Relaxed point defects in HfTa3N6 (P21/m)

Each is one defect in a periodic cell, named by the atoms that it adds and removes. Nearby atoms may have rearranged, and its site needn't be the most stable one. Unless it was free, the lattice is the bulk crystal's, which may come from another functional.

One N vacancy (Hf8N47Ta24), relaxed in r2SCAN:
79
Lattice="8.1365 -6.0748 0.0124 -16.2729 0 -0.0248 8.1951 0 -8.2232" pbc="T T T"
Ta -2.505 -3.802 -8.131
Ta 5.66 -3.794 -8.124
Ta -2.477 -0.762 -8.137
Ta 5.631 -0.754 -8.119
N -0.972 -5.315 -7.916
N 7.175 -5.315 -7.869
N -0.968 -2.292 -7.936
N 7.168 -2.264 -7.924
N 3.706 -3.791 -7.256
N 11.787 -3.81 -7.258
N -4.43 -0.765 -7.269
N 3.651 -0.746 -7.271
Ta -8.136 -0.742 -6.655
Ta 0.001 -3.814 -6.642
Ta 8.153 -3.74 -6.631
Ta 0.017 -0.816 -6.643
N 1.582 -5.315 -6.382
N -6.551 -2.273 -6.404
N 1.586 -2.283 -6.392
N 9.549 -5.315 -6.345
N -2.324 -3.8 -6.085
N 5.812 -0.756 -6.073
N -2.221 -0.719 -6.053
N 5.916 -3.837 -6.04
Hf 4.189 -5.315 -5.675
Hf 12.272 -5.315 -5.657
Hf -3.968 -2.284 -5.689
Hf 4.169 -2.272 -5.676
N -0.395 -5.315 -5.084
N -0.4 -2.336 -5.101
N 7.736 -2.22 -5.089
N -5.158 -3.807 -4.513
N 3.001 -3.792 -4.497
N -5.135 -0.764 -4.509
N 2.978 -0.749 -4.501
Ta 1.541 -5.315 -4.282
Ta 9.553 -5.315 -4.275
Ta -6.605 -2.286 -4.312
Ta 1.531 -2.27 -4.3
Ta 6.677 -3.785 -3.973
Ta -9.615 -0.766 -3.962
Ta -1.459 -0.771 -3.986
Ta -1.479 -3.79 -3.949
N -2.942 -5.315 -3.742
N 5.215 -5.315 -3.742
N -2.939 -2.286 -3.737
N 5.197 -2.27 -3.725
N -7.675 -3.821 -3.168
N -7.679 -0.747 -3.159
N 0.462 -0.735 -3.155
N 0.457 -3.809 -3.147
Hf -4.125 -3.802 -2.556
Hf 4.052 -3.798 -2.554
Hf -12.262 -0.754 -2.569
Hf -4.084 -0.758 -2.566
N 2.374 -5.315 -2.156
N -5.776 -2.289 -2.174
N 2.36 -2.267 -2.161
N -5.764 -5.315 -2.143
N -9.646 -0.753 -1.853
N -1.506 -0.754 -1.855
N -1.51 -3.803 -1.841
N 6.631 -3.802 -1.842
Ta 0.048 -5.315 -1.592
Ta 8.182 -5.315 -1.591
Ta -8.083 -2.292 -1.631
Ta 0.053 -2.264 -1.619
N -3.606 -5.315 -0.958
N 4.516 -5.315 -0.955
N -11.752 -2.28 -0.977
N -3.616 -2.276 -0.964
N -7.103 -3.8 -0.322
N 1.034 -3.788 -0.334
N -7.103 -0.768 -0.347
N 1.033 -0.756 -0.31
Ta -5.572 -5.315 -0.106
Ta 2.539 -5.315 -0.117
Ta -5.579 -2.273 -0.116
Ta 2.558 -2.283 -0.104
